Relaxed crystal structures

Ca2NpF8 (I4/mmm), relaxed in r2SCAN:
{"group": "I4/mmm", "cell": {"a": 5.518, "c": 10.789}, "sites": [["Ca", "4d", 0, 0.5, 0.25], ["Np", "2a", 0, 0, 0], ["F", "16m", 0.2317, 0.2317, 0.1273]]}

CaPt5Zn2 (I4/mmm), relaxed in r2SCAN:
{"group": "I4/mmm", "cell": {"a": 4.106, "c": 14.773}, "sites": [["Ca", "2a", 0, 0, 0], ["Pt", "2b", 0, 0, 0.5], ["Pt", "8g", 0, 0.5, 0.14], ["Zn", "4e", 0, 0, 0.2493]]}

CaPt4Zn2 (I4/mmm), relaxed in r2SCAN:
{"group": "I4/mmm", "cell": {"a": 6.686, "c": 5.183}, "sites": [["Ca", "2a", 0, 0, 0], ["Zn", "4d", 0, 0.5, 0.25], ["Pt", "8h", 0.2978, 0.2978, 0]]}

CaIr4Zn2Ge2 (I4/mmm), relaxed in r2SCAN:
{"group": "I4/mmm", "cell": {"a": 4.156, "c": 16.604}, "sites": [["Ca", "2a", 0, 0, 0], ["Ir", "8g", 0, 0.5, 0.1513], ["Ge", "4e", 0, 0, 0.4243], ["Zn", "4e", 0, 0, 0.2429]]}

CaPt4Be4 (I4/mmm), relaxed in r2SCAN:
{"group": "I4/mmm", "cell": {"a": 3.901, "c": 16.339}, "sites": [["Ca", "2a", 0, 0, 0], ["Be", "8g", 0, 0.5, 0.1611], ["Pt", "4e", 0, 0, 0.4199], ["Pt", "4e", 0, 0, 0.2476]]}

CaIr4Be2Zn2 (I4/mmm), relaxed in r2SCAN:
{"group": "I4/mmm", "cell": {"a": 3.979, "c": 16.519}, "sites": [["Ca", "2a", 0, 0, 0], ["Ir", "8g", 0, 0.5, 0.1674], ["Zn", "4e", 0, 0, 0.4267], ["Be", "4e", 0, 0, 0.2458]]}

CaIr4Ga4 (I4/mmm), relaxed in r2SCAN:
{"group": "I4/mmm", "cell": {"a": 4.185, "c": 16.608}, "sites": [["Ca", "2a", 0, 0, 0], ["Ir", "8g", 0, 0.5, 0.1567], ["Ga", "4e", 0, 0, 0.4245], ["Ga", "4e", 0, 0, 0.2426]]}

CaIr4Zn2As2 (I4/mmm), relaxed in r2SCAN:
{"group": "I4/mmm", "cell": {"a": 4.172, "c": 16.627}, "sites": [["Ca", "2a", 0, 0, 0], ["Ir", "8g", 0, 0.5, 0.15], ["As", "4e", 0, 0, 0.4219], ["Zn", "4e", 0, 0, 0.2427]]}

CaMg2Ir4Ge2 (I4/mmm), relaxed in r2SCAN:
{"group": "I4/mmm", "cell": {"a": 4.235, "c": 16.768}, "sites": [["Ca", "2a", 0, 0, 0], ["Ir", "8g", 0, 0.5, 0.1452], ["Ge", "4e", 0, 0, 0.424], ["Mg", "4e", 0, 0, 0.2425]]}

CaRh4Be2Ge2 (I4/mmm), relaxed in r2SCAN:
{"group": "I4/mmm", "cell": {"a": 4.051, "c": 15.951}, "sites": [["Ca", "2a", 0, 0, 0], ["Rh", "8g", 0, 0.5, 0.1631], ["Ge", "4e", 0, 0, 0.4182], ["Be", "4e", 0, 0, 0.2392]]}

CaIr4Zn2Ge2 (Immm), relaxed in r2SCAN:
{"group": "Immm", "cell": {"a": 4.103, "b": 4.203, "c": 16.939}, "sites": [["Ca", "2a", 0, 0, 0], ["Zn", "4j", 0.5, 0, 0.1519], ["Ge", "4j", 0.5, 0, 0.3412], ["Ir", "4i", 0, 0, 0.4275], ["Ir", "4i", 0, 0, 0.2475]]}

CaIr4Zn2Ge2 (I4mm), relaxed in r2SCAN:
{"group": "I4mm", "cell": {"a": 4.127, "c": 16.831}, "sites": [["Ca", "2a", 0, 0, 0], ["Ir", "4b", 0, 0.5, 0.1628], ["Ir", "4b", 0, 0.5, 0.8504], ["Ge", "2a", 0, 0, 0.5823], ["Zn", "2a", 0, 0, 0.4378], ["Ge", "2a", 0, 0, 0.253], ["Zn", "2a", 0, 0, 0.7633]]}

CaIr4Ga4 (I4/mmm), relaxed in r2SCAN:
{"group": "I4/mmm", "cell": {"a": 4.159, "c": 17.01}, "sites": [["Ca", "2a", 0, 0, 0], ["Ga", "8g", 0, 0.5, 0.1558], ["Ir", "4e", 0, 0, 0.4277], ["Ir", "4e", 0, 0, 0.2473]]}

CaIr4Ga4 (Imm2), relaxed in r2SCAN:
{"group": "Imm2", "cell": {"a": 4.167, "b": 4.146, "c": 17.286}, "sites": [["Ca", "2a", 0, 0, 0], ["Ga", "2a", 0, 0, 0.5636], ["Ir", "2b", 0, 0.5, 0.1493], ["Ir", "2b", 0, 0.5, 0.6503], ["Ga", "2a", 0, 0, 0.2318], ["Ga", "2a", 0, 0, 0.739], ["Ir", "2b", 0, 0.5, 0.3263], ["Ga", "2b", 0, 0.5, 0.8522], ["Ir", "2a", 0, 0, 0.4232]]}

CaIr4Ga4 (P4/mmm), relaxed in r2SCAN:
{"group": "P4/mmm", "cell": {"a": 4.159, "c": 8.513}, "sites": [["Ca", "1a", 0, 0, 0], ["Ir", "2h", 0.5, 0.5, 0.1447], ["Ga", "4i", 0, 0.5, 0.3122], ["Ir", "1b", 0, 0, 0.5], ["Ir", "1d", 0.5, 0.5, 0.5]]}

CaIr4Ga4 (P4/mmm), relaxed in r2SCAN:
{"group": "P4/mmm", "cell": {"a": 4.168, "c": 8.353}, "sites": [["Ca", "1a", 0, 0, 0], ["Ga", "2h", 0.5, 0.5, 0.1493], ["Ir", "4i", 0, 0.5, 0.314], ["Ga", "1b", 0, 0, 0.5], ["Ga", "1d", 0.5, 0.5, 0.5]]}
